Relaxed structures: In0.5625Al0.1875Ga0.25As/In0.3125Al0.6875As0.875Sb0.125 on InP(001)

Each layer is strained to the substrate's lattice, and an alloy is one quasirandom cell.

A superlattice of the two layers (Al19As45Ga5In24Sb3), relaxed in r2SCAN:
96
Lattice="8.3226 0 0 0 8.3226 0 0 0 35.1686" pbc="T T T"
In 4.196 0.043 0.74
Ga 4.199 4.104 0.728
In 8.268 0.151 0.827
In 8.281 4.028 0.808
As 2.204 4.104 2.161
As 2.095 0.041 2.286
As 6.109 4.032 2.274
As 6.206 0.131 2.408
In 2.123 6.195 3.741
In 6.207 6.203 3.741
In 2.149 2.116 3.846
Al 6.183 2.124 3.813
As 8.212 2.195 5.195
As 8.314 6.138 5.252
As 4.287 2.082 5.363
As 4.178 6.245 5.371
Al 4.21 0 6.709
In 8.258 0.017 6.678
Ga 4.209 4.165 6.701
Ga 8.267 4.155 6.669
As 2.07 4.153 7.935
As 2.176 0.005 8.035
As 6.244 4.164 8.131
As 6.13 8.318 8.238
In 2.114 2.115 9.541
Al 6.215 2.11 9.544
In 2.111 6.205 9.542
Ga 6.216 6.206 9.549
As 8.226 2.083 10.924
As 8.219 6.241 10.945
As 4.266 2.189 11.027
As 4.272 6.14 11.046
In 4.216 0.012 12.493
In 8.266 0.009 12.5
Ga 4.222 4.154 12.488
In 8.275 4.154 12.502
As 2.197 4.182 13.87
As 6.134 4.072 14.02
As 2.084 8.301 13.983
As 6.239 0.093 14.131
In 2.122 2.115 15.463
Al 6.21 2.112 15.497
In 2.14 6.205 15.536
In 6.203 6.212 15.527
As 8.231 2.194 16.877
As 4.264 2.081 16.99
As 8.317 6.14 17.033
As 4.189 6.25 17.182
Al 4.203 0.069 18.43
In 8.289 0.051 18.406
Al 4.213 4.101 18.406
Al 8.283 4.116 18.385
As 2.08 4.093 19.628
As 2.187 0.053 19.798
As 6.256 4.033 19.815
As 6.142 0.133 19.933
In 2.153 6.172 21.186
In 6.174 6.211 21.283
In 2.079 2.144 21.355
Al 6.242 2.12 21.388
As 4.244 2.209 22.818
As 8.247 2.116 22.876
As 4.126 6.106 22.868
Sb 0.04 6.236 22.932
In 4.088 0.007 24.237
Al 0.1 0.13 24.316
Al 4.162 4.144 24.317
Al 8.316 4.061 24.397
As 2.103 4.134 25.719
As 6.213 4.145 25.727
As 2.009 0.024 25.837
Sb 6.32 0.004 25.842
Al 2.089 2.117 27.149
Al 2.072 6.202 27.131
Al 6.222 2.211 27.229
Al 6.237 6.1 27.213
As 4.135 2.103 28.534
As 0.016 2.207 28.5
As 0.005 6.112 28.519
As 4.146 6.22 28.548
Al 4.169 0.025 29.881
In 8.297 0.007 29.947
Al 4.144 4.138 29.917
Al 0.008 4.148 29.979
As 2.209 0.005 31.322
As 6.212 4.051 31.285
As 2.101 4.15 31.266
As 6.095 0.11 31.392
Al 6.191 2.117 32.833
In 2.221 6.215 32.84
In 6.126 6.207 32.778
In 2.114 2.1 32.877
As 8.202 2.081 34.242
As 4.266 2.178 34.371
Sb 8.309 6.259 34.409
As 4.202 6.136 34.525
